Relaxed structures from a DFT study of gaseous MoOF3; name: trifluorooxomolybdenum

They can include metastable forms and fragments. An ion may have rearranged or come apart. Learned potentials proposed many of the starting structures.

The cation of MoOF3 (3 F, 1 Mo and 1 O atoms, charge +1, singlet), relaxed in ωB97X-D3(BJ):
5
pbc="F F F"
Mo 0.005 -0.015 0.009
O -0.444 1.295 -0.82
F -0.939 -0.017 1.507
F 1.741 0.149 0.318
F -0.362 -1.413 -1.014

The anion of MoOF3 (3 F, 1 Mo and 1 O atoms, charge -1, triplet), relaxed in ωB97X-D3(BJ):
5
pbc="F F F"
Mo 0.082 0.042 -0.203
O 0.182 1.215 -1.414
F -0.856 0.269 1.502
F 1.756 -0.142 0.781
F -1.165 -1.384 -0.665
